Relaxed structures: Fm-3m TiC(100) on P63/mmc Be(0001)

7 cells of TiC(100) on 15 of Be(0001), with [01-3] along [1-210]; the film is strained by +2.7% and −1.2% in the plane and −0.1% along its normal. The learned potential PET-MAD placed the film on the substrate, for up to three pairs of terminations. DFT then relaxed up to 6 Å on each side of the interface, with the rest of the substrate held and the rest of the film rigid, and the same atoms of each slab alone.

The interface (90 Be, 42 C and 42 Ti atoms), relaxed in r2SCAN+rVV10:
174
Lattice="-3.3921 -5.8753 0 7.9149 -5.8753 0 0 0 35.84" pbc="T T F"
Be 4.522 -10.444 7.066
Be 1.13 -8.486 7.066
Be 3.391 -8.486 7.066
Be 5.653 -8.486 7.066
Be -2.262 -6.527 7.066
Be -0.001 -6.527 7.066
Be 2.261 -6.527 7.066
Be 4.522 -6.527 7.066
Be 6.783 -6.527 7.066
Be -1.132 -4.569 7.066
Be 1.13 -4.569 7.066
Be 3.391 -4.569 7.066
Be 5.653 -4.569 7.066
Be -0.001 -2.611 7.066
Be 2.261 -2.611 7.066
Be 2.261 -9.136 8.896
Be 4.523 -9.136 8.896
Be -1.131 -7.178 8.896
Be 1.131 -7.178 8.896
Be 3.392 -7.178 8.896
Be 5.654 -7.178 8.896
Be -2.261 -5.219 8.896
Be 0 -5.219 8.896
Be 2.261 -5.219 8.896
Be 4.523 -5.219 8.896
Be 6.784 -5.219 8.896
Be -1.131 -3.261 8.896
Be 1.131 -3.261 8.896
Be 3.392 -3.261 8.896
Be 0 -1.302 8.896
Be 4.526 -10.443 10.681
Be 1.134 -8.485 10.681
Be 3.395 -8.485 10.681
Be 5.656 -8.485 10.681
Be -2.259 -6.527 10.681
Be 0.003 -6.527 10.681
Be 2.264 -6.527 10.681
Be 4.526 -6.527 10.681
Be 6.787 -6.527 10.681
Be -1.128 -4.568 10.681
Be 1.134 -4.568 10.681
Be 3.395 -4.568 10.681
Be 5.656 -4.568 10.681
Be 0.003 -2.61 10.681
Be 2.264 -2.61 10.681
Be 6.775 -5.221 12.417
Be 0.007 -1.312 12.42
Be 2.26 -9.131 12.484
Be 4.514 -9.136 12.462
Be -1.116 -7.185 12.469
Be 1.13 -7.181 12.5
Be 3.391 -7.179 12.497
Be 5.629 -7.187 12.489
Be -2.263 -5.221 12.482
Be 0.01 -5.222 12.472
Be 2.267 -5.224 12.477
Be 4.513 -5.238 12.507
Be -1.138 -3.253 12.46
Be 1.144 -3.271 12.478
Be 3.407 -3.266 12.502
Be 6.773 -6.555 14.126
Be 4.507 -10.459 14.234
Be -2.243 -6.495 14.207
Be 5.637 -4.571 14.207
Be 0.006 -2.656 14.199
Be 3.4 -8.504 14.278
Be 5.665 -8.472 14.286
Be -0.011 -6.501 14.281
Be 2.253 -6.537 14.278
Be 1.146 -4.569 14.275
Be 3.404 -4.559 14.322
Be -1.154 -4.545 14.253
Be 2.251 -2.581 14.292
Be 1.152 -8.465 14.367
Be 4.509 -6.54 14.451
Be 6.731 -5.347 15.732
Be -0.012 -1.288 15.725
Be 4.537 -9.201 16.049
Be 2.31 -5.317 16.03
Be -0.024 -5.083 16.018
Be 2.404 -9.325 16.083
Be -1.23 -7.128 16.089
Be -1.036 -3.207 16.059
Be 3.131 -7.389 16.208
Be 0.952 -7.046 16.183
Be 1.101 -3.229 16.16
Be 3.33 -3.221 16.16
Be -2.43 -5.323 16.345
Be 4.57 -5.151 16.317
Be 5.845 -7.188 16.402
C 3.534 -8.75 17.559
C 1.879 -6.328 17.58
C -0.04 -3.895 17.558
C 2.649 -2.192 17.711
C -2.548 -5.483 18.132
Ti 6.561 -5.088 18.116
C 4.389 -4.672 18.092
Ti 0.361 -1.681 18.094
Ti 5.726 -9.26 18.206
Ti 1.409 -8.446 18.188
C 6.116 -7.165 18.168
Ti -0.458 -5.941 18.185
Ti 2.254 -4.272 18.189
Ti 4.057 -6.722 18.274
C 1.404 -8.419 20.22
C -0.363 -5.92 20.219
C 6.571 -5.049 20.232
C 2.182 -4.24 20.22
C 0.432 -1.746 20.197
C 5.754 -9.275 20.251
Ti 6.181 -7.189 20.279
C 3.965 -6.759 20.272
Ti 1.79 -6.34 20.338
Ti -2.581 -5.486 20.254
Ti 4.402 -4.642 20.284
Ti 0.039 -3.822 20.324
Ti 2.59 -2.144 20.288
Ti 3.566 -8.851 20.359
Ti 5.761 -9.277 22.425
C 3.576 -8.853 22.389
Ti 1.383 -8.437 22.431
C 6.16 -7.169 22.404
Ti 3.993 -6.746 22.431
C 1.794 -6.332 22.385
Ti -0.397 -5.919 22.421
C -2.558 -5.505 22.399
Ti 6.566 -5.086 22.418
C 4.379 -4.652 22.396
Ti 2.209 -4.235 22.428
C 0.017 -3.821 22.377
C 2.604 -2.141 22.374
Ti 0.427 -1.711 22.415
C 5.757 -9.275 24.564
Ti 3.573 -8.853 24.556
C 1.395 -8.435 24.564
Ti 6.158 -7.174 24.556
C 3.98 -6.757 24.564
Ti 1.796 -6.335 24.556
C -0.381 -5.917 24.564
Ti -2.565 -5.495 24.556
C 6.564 -5.078 24.564
Ti 4.381 -4.656 24.556
C 2.203 -4.239 24.564
Ti 0.02 -3.817 24.556
Ti 2.604 -2.138 24.556
C 0.426 -1.721 24.564
Ti 5.755 -9.274 26.696
C 3.573 -8.854 26.711
Ti 1.394 -8.434 26.696
C 6.158 -7.176 26.711
Ti 3.978 -6.756 26.696
C 1.797 -6.336 26.711
Ti -0.383 -5.916 26.696
C -2.565 -5.497 26.711
Ti 6.563 -5.077 26.696
C 4.381 -4.658 26.711
Ti 2.201 -4.238 26.696
C 0.02 -3.818 26.711
C 2.604 -2.14 26.711
Ti 0.424 -1.72 26.696
Ti 3.575 -8.855 28.778
Ti 6.159 -7.176 28.778
Ti 1.798 -6.337 28.778
Ti -2.563 -5.498 28.778
Ti 4.382 -4.658 28.778
Ti 0.021 -3.819 28.778
Ti 2.605 -2.14 28.778
C 5.755 -9.274 28.875
C 1.393 -8.434 28.875
C 3.978 -6.756 28.875
C -0.384 -5.916 28.875
C 6.562 -5.077 28.875
C 2.201 -4.238 28.875
C 0.424 -1.72 28.875

The strained slab of Fm-3m TiC(100) alone (42 C and 42 Ti atoms), relaxed in r2SCAN+rVV10:
84
Lattice="-3.3921 -5.8753 0 7.9149 -5.8753 0 0 0 24" pbc="T T F"
C 3.561 -8.855 6.591
C 6.145 -7.177 6.591
C 1.784 -6.337 6.591
C -2.578 -5.498 6.591
C 4.368 -4.659 6.591
C 0.007 -3.819 6.591
C 2.591 -2.141 6.591
Ti 5.742 -9.275 6.694
Ti 1.381 -8.436 6.694
Ti 3.966 -6.757 6.694
Ti -0.396 -5.918 6.694
Ti 6.55 -5.079 6.694
Ti 2.189 -4.239 6.694
Ti 0.412 -1.721 6.694
C 5.742 -9.275 8.758
Ti 3.561 -8.855 8.789
C 1.381 -8.436 8.758
Ti 6.146 -7.177 8.789
C 3.965 -6.757 8.758
Ti 1.784 -6.337 8.789
C -0.396 -5.918 8.758
Ti -2.577 -5.498 8.789
C 6.55 -5.079 8.758
Ti 4.369 -4.659 8.789
C 2.189 -4.239 8.758
Ti 0.008 -3.819 8.789
Ti 2.592 -2.141 8.789
C 0.412 -1.721 8.758
Ti 5.742 -9.275 10.928
C 3.561 -8.856 10.911
Ti 1.381 -8.436 10.928
C 6.146 -7.177 10.911
Ti 3.965 -6.757 10.928
C 1.785 -6.338 10.911
Ti -0.396 -5.918 10.928
C -2.577 -5.498 10.911
Ti 6.55 -5.079 10.928
C 4.369 -4.659 10.911
Ti 2.189 -4.239 10.928
C 0.008 -3.82 10.911
C 2.592 -2.141 10.911
Ti 0.412 -1.721 10.928
C 5.744 -9.277 13.083
Ti 3.561 -8.855 13.075
C 1.383 -8.437 13.083
Ti 6.145 -7.176 13.075
C 3.967 -6.758 13.083
Ti 1.784 -6.337 13.075
C -0.394 -5.919 13.083
Ti -2.577 -5.497 13.075
C 6.552 -5.08 13.083
Ti 4.368 -4.658 13.075
C 2.19 -4.24 13.083
Ti 0.007 -3.819 13.075
Ti 2.591 -2.14 13.075
C 0.414 -1.722 13.083
Ti 5.742 -9.275 15.215
C 3.561 -8.856 15.23
Ti 1.381 -8.436 15.215
C 6.145 -7.178 15.23
Ti 3.965 -6.758 15.215
C 1.784 -6.338 15.23
Ti -0.396 -5.918 15.215
C -2.577 -5.499 15.23
Ti 6.55 -5.079 15.215
C 4.368 -4.66 15.23
Ti 2.189 -4.239 15.215
C 0.007 -3.82 15.23
C 2.592 -2.142 15.23
Ti 0.412 -1.722 15.215
Ti 3.562 -8.857 17.298
Ti 6.146 -7.178 17.298
Ti 1.785 -6.339 17.298
Ti -2.576 -5.5 17.298
Ti 4.369 -4.66 17.298
Ti 0.008 -3.821 17.298
Ti 2.593 -2.142 17.298
C 5.742 -9.275 17.395
C 1.381 -8.436 17.395
C 3.965 -6.758 17.395
C -0.396 -5.918 17.395
C 6.549 -5.079 17.395
C 2.188 -4.239 17.395
C 0.411 -1.722 17.395
